Relaxed structures from a DFT study of B substituting for Si at the coincidence interface of C54 TiSi2(001) with Ti-terminated TiN(111)

They can include metastable forms and reference structures, such as a clean host or a free molecule. Learned potentials proposed many of the starting structures, and made any amorphous part.

A slab (BN57Si83Ti118, net moment 9.8 μB), relaxed in r2SCAN with the first 59 atoms held:
259
Lattice="11.873 4.1324 0 2.3153 12.3972 0 0 0 33.44" pbc="T T F"
N 5.993 2.881 12.629
N 10.833 10.036 12.637
N 9.554 12.662 12.638
N 11.152 15.067 12.637
N 1.489 0.721 12.671
N 3.136 3.07 12.661
N 10.489 5.062 12.72
N 7.623 5.269 12.656
N 4.684 5.479 12.679
N 1.853 5.725 12.714
N 12.097 7.457 12.729
N 9.222 7.666 12.7
N 6.315 7.886 12.724
N 3.45 8.088 12.681
N 7.937 10.29 12.687
N 5.061 10.464 12.736
N 2.166 10.709 12.698
N 12.441 12.46 12.67
N 6.671 12.865 12.661
Ti 6.109 4.567 13.722
Ti 10.93 11.698 13.731
Ti 4.564 2.109 13.843
Ti 7.717 6.919 13.849
Ti 9.324 9.356 13.83
Ti 5.141 12.143 13.834
Ti 1.655 2.391 13.873
Ti 8.968 4.285 13.901
Ti 3.227 4.673 13.916
Ti 4.81 7.104 13.888
Ti 1.941 7.447 13.91
Ti 12.232 9.164 13.885
Ti 3.497 9.743 13.884
Ti 8.077 11.992 13.892
Ti 2.341 12.381 13.874
Ti 12.467 14.15 13.855
Ti 9.672 14.332 13.866
Ti 10.572 6.721 13.986
Ti 6.492 9.552 13.988
Si 6.182 6.657 16.047
Si 10.833 9.557 16.049
Si 13.532 13.508 16.039
Si 8.488 13.602 16.032
Si 1.203 1.204 16.094
Si 3.486 2.709 16.054
Si 8.522 5.519 16.061
Si 8.543 10.79 16.062
Si 3.856 11.013 16.078
Si 10.798 15.091 16.07
Ti 6.071 3.892 16.218
Si 3.765 5.577 16.19
Si 1.316 6.602 16.196
Ti 10.915 12.4 16.217
Ti 1.279 3.96 16.28
Ti 10.782 3.991 16.3
Ti 3.899 8.213 16.301
Ti 8.494 8.15 16.286
Ti 6.212 12.269 16.264
Si 6.184 9.599 16.443
Si 10.831 6.714 16.457
Ti 4.488 2.155 6.504
Ti 1.608 2.373 6.51
Ti 8.991 4.333 6.507
Ti 6.106 4.551 6.503
Ti 3.222 4.767 6.507
Ti 10.603 6.722 6.513
Ti 7.722 6.941 6.51
Ti 4.84 7.161 6.512
Ti 1.958 7.377 6.51
Ti 12.215 9.114 6.511
Ti 9.335 9.328 6.511
Ti 6.455 9.548 6.514
Ti 3.575 9.77 6.515
Ti 10.95 11.723 6.502
Ti 8.069 11.939 6.505
Ti 5.189 12.158 6.512
Ti 2.312 12.38 6.511
Ti 12.569 14.12 6.505
Ti 9.687 14.336 6.499
N 2.988 1.429 7.669
N 7.487 3.607 7.662
N 4.602 3.824 7.662
N 1.723 4.041 7.671
N 11.983 5.781 7.675
N 9.105 5.998 7.674
N 6.219 6.217 7.67
N 3.337 6.436 7.67
N 10.717 8.386 7.674
N 7.835 8.604 7.674
N 4.955 8.823 7.676
N 2.077 9.044 7.672
N 12.332 10.782 7.669
N 9.449 10.995 7.667
N 6.569 11.213 7.671
N 3.691 11.435 7.677
N 11.066 13.393 7.661
N 8.183 13.608 7.662
N 12.685 15.787 7.67
Ti 1.488 0.704 8.904
Ti 5.984 2.88 8.884
Ti 3.102 3.097 8.897
Ti 10.485 5.057 8.91
Ti 7.602 5.276 8.893
Ti 4.717 5.49 8.892
Ti 1.841 5.707 8.904
Ti 12.099 7.447 8.909
Ti 9.216 7.665 8.908
Ti 6.334 7.882 8.91
Ti 3.455 8.1 8.91
Ti 10.832 10.054 8.895
Ti 7.947 10.27 8.903
Ti 5.069 10.488 8.909
Ti 2.19 10.711 8.903
Ti 12.447 12.45 8.89
Ti 9.564 12.664 8.885
Ti 6.682 12.879 8.895
Ti 11.183 15.062 8.893
N 4.486 2.15 10.164
N 1.604 2.374 10.187
N 8.989 4.336 10.173
N 6.1 4.553 10.16
N 3.214 4.766 10.177
N 10.604 6.72 10.19
N 7.723 6.94 10.186
N 4.831 7.161 10.185
N 1.955 7.378 10.178
N 12.216 9.111 10.184
N 9.331 9.321 10.183
N 6.448 9.542 10.194
N 3.571 9.765 10.191
N 10.947 11.72 10.165
N 8.058 11.936 10.171
N 5.184 12.152 10.183
N 12.565 14.125 10.172
N 9.678 14.332 10.156
N 14.18 16.515 10.19
Ti 7.493 3.609 11.425
Ti 4.593 3.826 11.432
Ti 6.208 6.224 11.443
Ti 12.336 10.777 11.444
Ti 9.438 10.984 11.431
Ti 11.062 13.397 11.428
Ti 8.186 13.605 11.437
Ti 2.983 1.427 11.451
Ti 1.724 4.044 11.482
Ti 11.985 5.788 11.489
Ti 9.107 5.996 11.475
Ti 3.337 6.426 11.472
Ti 10.722 8.378 11.472
Ti 7.82 8.6 11.484
Ti 4.952 8.828 11.498
Ti 2.057 9.044 11.457
Ti 6.563 11.204 11.478
Ti 3.681 11.435 11.461
Ti 12.684 15.79 11.474
Ti 4.93 1.94 18.238
Ti 12.069 14.344 18.232
Si 2.59 3.349 18.341
Si 7.372 3.34 18.294
Si 4.871 4.686 18.307
Ti 7.313 6.072 18.315
Si 2.538 8.803 18.337
Ti 9.694 10.21 18.311
Si 2.58 11.59 18.332
Si 12.118 11.603 18.307
Si 4.854 12.962 18.314
Si 9.62 12.952 18.291
Si 9.637 4.717 18.382
Ti 2.557 6.073 18.388
Ti 12.088 6.051 18.431
Si 4.996 7.459 18.399
Si 9.683 7.468 18.427
Si 7.318 8.816 18.42
Si 12.008 8.811 18.395
Ti 4.905 10.236 18.412
Si 7.359 11.564 18.363
Si 4.996 3.321 20.44
Si 11.998 12.972 20.434
Si 0.168 0.518 20.531
Ti 2.573 1.946 20.495
Si 2.531 4.678 20.499
Si 7.276 4.659 20.458
Ti 4.941 6.049 20.486
Ti 9.697 6.059 20.522
Si 7.34 7.442 20.496
Si 2.582 7.474 20.481
Si 12.099 7.475 20.518
Si 4.897 8.811 20.502
Si 9.663 8.838 20.496
Ti 2.549 10.203 20.496
Ti 7.298 10.22 20.516
Ti 12.064 10.232 20.487
Si 4.956 11.635 20.523
Si 9.718 11.625 20.453
Si 7.237 12.96 20.451
Ti 9.647 14.345 20.455
Si 12.071 15.716 20.45
Si 6.102 2.634 22.624
Ti 3.769 3.988 22.596
Ti 8.52 4.006 22.589
Si 1.4 5.384 22.628
Si 6.149 5.361 22.627
Si 8.473 6.736 22.597
Si 3.725 6.79 22.575
Ti 6.125 8.149 22.604
Ti 10.867 8.135 22.622
Si 3.768 9.521 22.634
Si 8.521 9.523 22.596
Si 10.822 10.889 22.587
Ti 8.478 12.285 22.593
Ti 13.223 12.282 22.587
Si 6.138 13.655 22.62
Si 10.887 13.68 22.57
Si 13.192 15.038 22.624
Si 1.348 2.626 22.652
Si 10.936 5.4 22.655
Si 6.066 10.89 22.652
Ti 3.723 12.283 22.661
Si 3.638 5.431 24.618
Si 6.179 6.753 24.647
Si 8.477 5.384 24.719
Si 1.309 6.773 24.729
Ti 8.48 8.129 24.705
Si 10.926 9.524 24.745
Si 8.499 10.86 24.709
Ti 10.872 12.289 24.73
Si 13.283 13.65 24.716
Si 8.507 13.662 24.733
Si 10.799 15.031 24.728
Si 1.395 1.294 24.81
Si 3.695 2.584 24.77
Ti 1.429 4.013 24.848
Ti 10.897 4.007 24.842
Si 10.834 6.793 24.779
Ti 3.785 8.088 24.793
Si 6.186 9.511 24.793
Si 3.746 10.847 24.759
Ti 6.1 12.276 24.826
Ti 6.067 4.038 24.873
B 4.906 6.104 26.121
Si 3.901 4.074 26.754
Ti 7.239 6.132 26.826
Si 7.462 11.424 26.825
Si 9.609 12.973 26.847
Ti 12.079 14.37 26.812
Ti 4.968 1.789 26.89
Si 7.479 3.262 26.875
Si 9.466 4.806 26.871
Ti 11.899 5.982 26.902
Ti 2.538 6.17 26.856
Si 9.62 7.539 26.897
Si 7.416 8.811 26.931
Si 11.917 8.793 26.865
Si 2.493 8.892 26.865
Ti 5.011 10.23 26.881
Ti 9.74 10.235 26.873
Si 2.8 11.545 26.882
Si 12.119 11.619 26.856
Si 4.755 13.239 26.929
Si 4.59 7.74 27.348

A slab (N57Si84Ti118, net moment 9.8 μB), relaxed in r2SCAN with the first 59 atoms held:
259
Lattice="11.873 4.1324 0 2.3153 12.3972 0 0 0 33.44" pbc="T T F"
N 5.993 2.881 12.629
N 10.833 10.036 12.637
N 9.554 12.662 12.638
N 11.152 15.067 12.637
N 1.489 0.721 12.671
N 3.136 3.07 12.661
N 10.489 5.062 12.72
N 7.623 5.269 12.656
N 4.684 5.479 12.679
N 1.853 5.725 12.714
N 12.097 7.457 12.729
N 9.222 7.666 12.7
N 6.315 7.886 12.724
N 3.45 8.088 12.681
N 7.937 10.29 12.687
N 5.061 10.464 12.736
N 2.166 10.709 12.698
N 12.441 12.46 12.67
N 6.671 12.865 12.661
Ti 6.109 4.567 13.722
Ti 10.93 11.698 13.731
Ti 4.564 2.109 13.843
Ti 7.717 6.919 13.849
Ti 9.324 9.356 13.83
Ti 5.141 12.143 13.834
Ti 1.655 2.391 13.873
Ti 8.968 4.285 13.901
Ti 3.227 4.673 13.916
Ti 4.81 7.104 13.888
Ti 1.941 7.447 13.91
Ti 12.232 9.164 13.885
Ti 3.497 9.743 13.884
Ti 8.077 11.992 13.892
Ti 2.341 12.381 13.874
Ti 12.467 14.15 13.855
Ti 9.672 14.332 13.866
Ti 10.572 6.721 13.986
Ti 6.492 9.552 13.988
Si 6.182 6.657 16.047
Si 10.833 9.557 16.049
Si 13.532 13.508 16.039
Si 8.488 13.602 16.032
Si 1.203 1.204 16.094
Si 3.486 2.709 16.054
Si 8.522 5.519 16.061
Si 8.543 10.79 16.062
Si 3.856 11.013 16.078
Si 10.798 15.091 16.07
Ti 6.071 3.892 16.218
Si 3.765 5.577 16.19
Si 1.316 6.602 16.196
Ti 10.915 12.4 16.217
Ti 1.279 3.96 16.28
Ti 10.782 3.991 16.3
Ti 3.899 8.213 16.301
Ti 8.494 8.15 16.286
Ti 6.212 12.269 16.264
Si 6.184 9.599 16.443
Si 10.831 6.714 16.457
Ti 4.488 2.155 6.504
Ti 1.608 2.373 6.511
Ti 8.99 4.333 6.507
Ti 6.106 4.551 6.503
Ti 3.222 4.767 6.507
Ti 10.603 6.722 6.513
Ti 7.722 6.941 6.51
Ti 4.84 7.161 6.513
Ti 1.958 7.377 6.51
Ti 12.215 9.114 6.511
Ti 9.335 9.328 6.511
Ti 6.455 9.548 6.515
Ti 3.575 9.77 6.515
Ti 10.95 11.723 6.503
Ti 8.069 11.939 6.505
Ti 5.188 12.158 6.512
Ti 2.312 12.379 6.511
Ti 12.569 14.12 6.505
Ti 9.687 14.336 6.499
N 2.988 1.429 7.669
N 7.487 3.607 7.662
N 4.602 3.824 7.663
N 1.723 4.041 7.671
N 11.983 5.781 7.675
N 9.105 5.998 7.674
N 6.219 6.217 7.67
N 3.337 6.436 7.67
N 10.717 8.386 7.675
N 7.835 8.604 7.674
N 4.955 8.823 7.676
N 2.077 9.044 7.673
N 12.332 10.782 7.669
N 9.449 10.995 7.667
N 6.569 11.213 7.671
N 3.691 11.435 7.677
N 11.066 13.393 7.662
N 8.183 13.608 7.662
N 12.685 15.787 7.67
Ti 1.488 0.704 8.904
Ti 5.984 2.88 8.884
Ti 3.102 3.097 8.897
Ti 10.485 5.057 8.91
Ti 7.602 5.276 8.893
Ti 4.717 5.49 8.892
Ti 1.841 5.707 8.904
Ti 12.099 7.447 8.909
Ti 9.216 7.665 8.908
Ti 6.334 7.882 8.91
Ti 3.455 8.1 8.91
Ti 10.832 10.054 8.895
Ti 7.947 10.27 8.903
Ti 5.069 10.488 8.909
Ti 2.19 10.711 8.903
Ti 12.447 12.45 8.89
Ti 9.564 12.664 8.885
Ti 6.682 12.879 8.895
Ti 11.183 15.062 8.893
N 4.486 2.15 10.164
N 1.604 2.374 10.188
N 8.989 4.336 10.173
N 6.1 4.553 10.16
N 3.214 4.766 10.177
N 10.604 6.72 10.19
N 7.723 6.94 10.186
N 4.831 7.161 10.185
N 1.955 7.378 10.178
N 12.216 9.111 10.184
N 9.331 9.321 10.183
N 6.448 9.542 10.195
N 3.57 9.765 10.191
N 10.947 11.72 10.165
N 8.058 11.936 10.171
N 5.184 12.152 10.183
N 12.565 14.125 10.173
N 9.678 14.332 10.156
N 14.18 16.515 10.19
Ti 7.493 3.609 11.425
Ti 4.593 3.826 11.432
Ti 6.208 6.224 11.443
Ti 12.336 10.777 11.444
Ti 9.438 10.984 11.431
Ti 11.062 13.397 11.428
Ti 8.186 13.605 11.437
Ti 2.983 1.427 11.451
Ti 1.724 4.044 11.482
Ti 11.985 5.788 11.489
Ti 9.107 5.997 11.475
Ti 3.337 6.426 11.472
Ti 10.722 8.378 11.473
Ti 7.82 8.6 11.484
Ti 4.952 8.828 11.498
Ti 2.056 9.044 11.457
Ti 6.563 11.204 11.478
Ti 3.681 11.435 11.461
Ti 12.684 15.79 11.474
Ti 4.931 1.944 18.239
Ti 12.069 14.345 18.227
Si 7.371 3.349 18.293
Si 2.592 3.354 18.342
Si 4.873 4.692 18.314
Ti 7.313 6.077 18.317
Si 2.538 8.799 18.341
Ti 9.693 10.211 18.306
Si 2.58 11.588 18.332
Si 12.118 11.603 18.303
Si 4.856 12.961 18.313
Si 9.62 12.954 18.285
Si 9.636 4.722 18.377
Ti 2.557 6.074 18.392
Ti 12.091 6.053 18.427
Si 4.995 7.458 18.411
Si 9.683 7.472 18.424
Si 7.316 8.816 18.422
Si 12.007 8.813 18.39
Ti 4.905 10.232 18.416
Si 7.357 11.563 18.361
Si 4.99 3.327 20.446
Si 9.717 11.626 20.441
Si 7.233 12.962 20.445
Si 12.003 12.973 20.423
Ti 9.643 14.347 20.442
Si 12.069 15.718 20.439
Si 0.17 0.52 20.523
Ti 2.57 1.946 20.491
Si 2.534 4.678 20.508
Si 7.265 4.666 20.463
Ti 4.938 6.054 20.512
Ti 9.694 6.064 20.514
Si 7.335 7.447 20.506
Si 2.596 7.471 20.494
Si 12.101 7.48 20.512
Si 4.901 8.809 20.519
Si 9.664 8.843 20.491
Ti 2.555 10.201 20.499
Ti 7.298 10.223 20.517
Ti 12.07 10.233 20.48
Si 4.96 11.632 20.526
Si 10.88 13.686 22.543
Si 1.359 2.639 22.646
Si 6.103 2.627 22.615
Ti 3.774 3.999 22.613
Ti 8.523 4.015 22.578
Si 1.411 5.404 22.632
Si 10.937 5.409 22.628
Si 8.476 6.741 22.597
Si 3.725 6.803 22.626
Ti 6.131 8.15 22.635
Ti 10.869 8.141 22.615
Si 8.517 9.525 22.596
Si 10.822 10.887 22.56
Ti 8.479 12.284 22.579
Ti 13.218 12.285 22.584
Si 6.131 13.647 22.611
Si 13.191 15.04 22.599
Si 6.156 5.379 22.657
Si 3.772 9.514 22.666
Si 6.06 10.885 22.66
Ti 3.719 12.279 22.652
Si 3.636 5.43 24.669
Si 8.505 5.375 24.711
Si 1.287 6.798 24.74
Si 6.22 6.772 24.717
Ti 8.502 8.146 24.707
Si 10.917 9.544 24.727
Si 8.487 10.869 24.699
Ti 10.858 12.295 24.666
Si 8.51 13.642 24.727
Si 13.269 13.669 24.701
Si 10.784 15.03 24.698
Si 1.368 1.3 24.782
Si 3.705 2.579 24.753
Ti 1.422 4.025 24.843
Ti 10.903 4.006 24.782
Si 10.844 6.792 24.76
Si 6.183 9.513 24.837
Si 3.725 10.865 24.774
Ti 6.09 12.286 24.827
Ti 6.059 3.997 24.852
Ti 3.77 8.114 24.88
Si 4.987 5.923 26.606
Si 7.435 3.237 26.846
Si 3.46 3.813 26.84
Si 9.537 4.673 26.822
Si 7.464 11.436 26.818
Si 9.689 12.945 26.834
Ti 12.019 14.382 26.8
Si 2.421 0.893 26.895
Ti 4.974 1.758 26.877
Ti 11.894 6.007 26.891
Ti 2.432 6.181 26.89
Ti 7.471 6.165 26.885
Si 9.694 7.618 26.88
Si 11.896 8.797 26.853
Si 2.323 8.941 26.891
Ti 4.973 10.27 26.912
Ti 9.739 10.265 26.865
Si 2.713 11.574 26.873
Si 11.997 11.694 26.861
Si 7.397 8.835 26.955
Si 4.276 7.938 27.662

A slab (BN57Si83Ti118, net moment 9.8 μB), relaxed in r2SCAN with the first 59 atoms held:
259
Lattice="11.873 4.1324 0 2.3153 12.3972 0 0 0 33.44" pbc="T T F"
N 5.993 2.881 12.629
N 10.833 10.036 12.637
N 9.554 12.662 12.638
N 11.152 15.067 12.637
N 1.489 0.721 12.671
N 3.136 3.07 12.661
N 10.489 5.062 12.72
N 7.623 5.269 12.656
N 4.684 5.479 12.679
N 1.853 5.725 12.714
N 12.097 7.457 12.729
N 9.222 7.666 12.7
N 6.315 7.886 12.724
N 3.45 8.088 12.681
N 7.937 10.29 12.687
N 5.061 10.464 12.736
N 2.166 10.709 12.698
N 12.441 12.46 12.67
N 6.671 12.865 12.661
Ti 6.109 4.567 13.722
Ti 10.93 11.698 13.731
Ti 4.564 2.109 13.843
Ti 7.717 6.919 13.849
Ti 9.324 9.356 13.83
Ti 5.141 12.143 13.834
Ti 1.655 2.391 13.873
Ti 8.968 4.285 13.901
Ti 3.227 4.673 13.916
Ti 4.81 7.104 13.888
Ti 1.941 7.447 13.91
Ti 12.232 9.164 13.885
Ti 3.497 9.743 13.884
Ti 8.077 11.992 13.892
Ti 2.341 12.381 13.874
Ti 12.467 14.15 13.855
Ti 9.672 14.332 13.866
Ti 10.572 6.721 13.986
Ti 6.492 9.552 13.988
Si 6.182 6.657 16.047
Si 10.833 9.557 16.049
Si 13.532 13.508 16.039
Si 8.488 13.602 16.032
Si 1.203 1.204 16.094
Si 3.486 2.709 16.054
Si 8.522 5.519 16.061
Si 8.543 10.79 16.062
Si 3.856 11.013 16.078
Si 10.798 15.091 16.07
Ti 6.071 3.892 16.218
Si 3.765 5.577 16.19
Si 1.316 6.602 16.196
Ti 10.915 12.4 16.217
Ti 1.279 3.96 16.28
Ti 10.782 3.991 16.3
Ti 3.899 8.213 16.301
Ti 8.494 8.15 16.286
Ti 6.212 12.269 16.264
Si 6.184 9.599 16.443
Si 10.831 6.714 16.457
Ti 4.488 2.155 6.504
Ti 1.608 2.373 6.511
Ti 8.991 4.333 6.507
Ti 6.106 4.551 6.503
Ti 3.222 4.767 6.507
Ti 10.603 6.722 6.513
Ti 7.722 6.941 6.51
Ti 4.84 7.161 6.512
Ti 1.958 7.377 6.51
Ti 12.215 9.114 6.511
Ti 9.335 9.328 6.511
Ti 6.455 9.548 6.514
Ti 3.575 9.77 6.515
Ti 10.95 11.723 6.502
Ti 8.069 11.939 6.505
Ti 5.189 12.158 6.512
Ti 2.312 12.38 6.511
Ti 12.569 14.119 6.505
Ti 9.687 14.336 6.499
N 2.988 1.429 7.669
N 7.487 3.607 7.662
N 4.602 3.824 7.662
N 1.723 4.041 7.671
N 11.983 5.781 7.675
N 9.105 5.998 7.674
N 6.219 6.217 7.67
N 3.337 6.436 7.67
N 10.717 8.386 7.674
N 7.835 8.604 7.674
N 4.955 8.823 7.676
N 2.077 9.044 7.672
N 12.332 10.782 7.669
N 9.449 10.995 7.667
N 6.569 11.213 7.671
N 3.691 11.435 7.677
N 11.066 13.393 7.661
N 8.183 13.608 7.662
N 12.685 15.787 7.67
Ti 1.488 0.704 8.904
Ti 5.985 2.88 8.884
Ti 3.102 3.097 8.897
Ti 10.485 5.057 8.91
Ti 7.602 5.276 8.893
Ti 4.717 5.49 8.892
Ti 1.841 5.707 8.904
Ti 12.099 7.447 8.909
Ti 9.216 7.665 8.908
Ti 6.334 7.882 8.91
Ti 3.455 8.1 8.91
Ti 10.832 10.054 8.895
Ti 7.947 10.27 8.903
Ti 5.069 10.488 8.909
Ti 2.19 10.711 8.903
Ti 12.447 12.45 8.89
Ti 9.564 12.664 8.885
Ti 6.682 12.879 8.895
Ti 11.184 15.062 8.893
N 4.486 2.15 10.164
N 1.604 2.374 10.187
N 8.989 4.336 10.173
N 6.1 4.553 10.16
N 3.214 4.766 10.177
N 10.604 6.72 10.19
N 7.723 6.94 10.186
N 4.831 7.16 10.185
N 1.955 7.378 10.178
N 12.216 9.111 10.184
N 9.331 9.321 10.183
N 6.448 9.542 10.195
N 3.571 9.765 10.191
N 10.947 11.72 10.165
N 8.058 11.936 10.171
N 5.184 12.152 10.183
N 12.565 14.125 10.172
N 9.678 14.332 10.156
N 14.18 16.515 10.19
Ti 7.493 3.609 11.425
Ti 4.593 3.826 11.432
Ti 6.208 6.224 11.443
Ti 12.336 10.777 11.444
Ti 9.438 10.984 11.431
Ti 11.062 13.397 11.428
Ti 8.186 13.605 11.437
Ti 2.983 1.427 11.451
Ti 1.724 4.044 11.482
Ti 11.985 5.788 11.489
Ti 9.107 5.997 11.475
Ti 3.337 6.426 11.472
Ti 10.722 8.378 11.472
Ti 7.82 8.6 11.484
Ti 4.952 8.828 11.498
Ti 2.057 9.044 11.457
Ti 6.563 11.204 11.478
Ti 3.681 11.436 11.461
Ti 12.684 15.79 11.473
Ti 4.929 1.939 18.233
Ti 12.069 14.342 18.242
Si 7.367 3.337 18.297
Si 2.591 3.35 18.34
Si 4.872 4.684 18.308
Ti 7.311 6.072 18.318
Si 2.54 8.799 18.342
Ti 9.692 10.212 18.311
Si 2.579 11.589 18.33
Si 12.121 11.604 18.309
Si 4.853 12.963 18.309
Si 9.617 12.951 18.295
Si 9.637 4.716 18.386
Ti 2.56 6.074 18.389
Ti 12.088 6.051 18.425
Si 4.994 7.461 18.403
Si 9.683 7.469 18.427
Si 7.317 8.816 18.419
Si 12.009 8.816 18.389
Ti 4.904 10.233 18.41
Si 7.36 11.566 18.36
Si 4.997 3.313 20.439
Si 7.236 12.963 20.448
Si 0.16 0.518 20.523
Ti 2.573 1.943 20.49
Si 2.533 4.68 20.495
Si 7.276 4.663 20.468
Ti 4.935 6.049 20.491
Ti 9.695 6.065 20.525
Si 7.332 7.447 20.497
Si 2.589 7.474 20.496
Si 12.1 7.477 20.502
Si 4.902 8.811 20.504
Si 9.654 8.843 20.495
Ti 2.546 10.207 20.491
Ti 7.299 10.226 20.512
Ti 12.059 10.232 20.485
Si 4.958 11.633 20.511
Si 9.721 11.627 20.454
Si 11.999 12.966 20.451
Ti 9.659 14.338 20.464
Si 12.07 15.717 20.467
Si 1.351 2.627 22.629
Si 6.105 2.616 22.591
Ti 3.765 4.004 22.595
Ti 8.515 4.002 22.602
Si 1.391 5.392 22.617
Si 6.166 5.386 22.613
Si 8.462 6.749 22.601
Si 3.723 6.762 22.6
Ti 6.125 8.146 22.617
Ti 10.866 8.12 22.597
Si 3.772 9.538 22.612
Si 8.514 9.54 22.594
Si 6.068 10.897 22.643
Si 10.847 10.916 22.617
Ti 3.723 12.28 22.637
Ti 8.479 12.285 22.59
Ti 13.227 12.294 22.607
Si 6.128 13.66 22.623
Si 10.886 13.651 22.628
Si 13.179 15.018 22.637
Si 10.927 5.389 22.659
Si 10.79 9.5 24.626
Si 3.702 2.649 24.729
Si 3.734 5.412 24.723
Si 8.485 5.423 24.722
Si 1.442 6.796 24.686
Si 6.073 6.757 24.747
Ti 8.5 8.146 24.711
Si 3.77 10.882 24.736
Si 8.513 10.888 24.715
Si 8.523 13.644 24.742
Si 10.823 15.028 24.744
Si 1.367 1.284 24.755
Ti 1.314 4.033 24.798
Ti 6.097 4.002 24.786
Ti 10.893 4.001 24.838
Si 10.793 6.76 24.8
Ti 3.758 8.155 24.757
Si 6.191 9.505 24.761
Ti 6.123 12.285 24.841
Ti 10.907 12.254 24.836
Si 13.283 13.637 24.806
B 12.083 10.055 26.04
Ti 4.942 1.968 26.805
Ti 9.808 10.196 26.822
Si 7.441 3.281 26.851
Si 2.673 3.356 26.899
Si 4.765 4.814 26.869
Si 9.487 4.803 26.852
Ti 11.976 6.018 26.884
Ti 2.475 6.114 26.861
Ti 7.239 6.05 26.888
Si 5.022 7.5 26.864
Si 2.463 8.803 26.939
Si 7.385 8.779 26.912
Ti 5.036 10.23 26.852
Si 2.753 11.384 26.873
Si 7.547 11.495 26.856
Si 4.7 13.049 26.877
Si 9.569 13.037 26.89
Ti 12.082 14.441 26.859
Si 9.566 7.516 26.953
Si 12.386 8.536 27.356
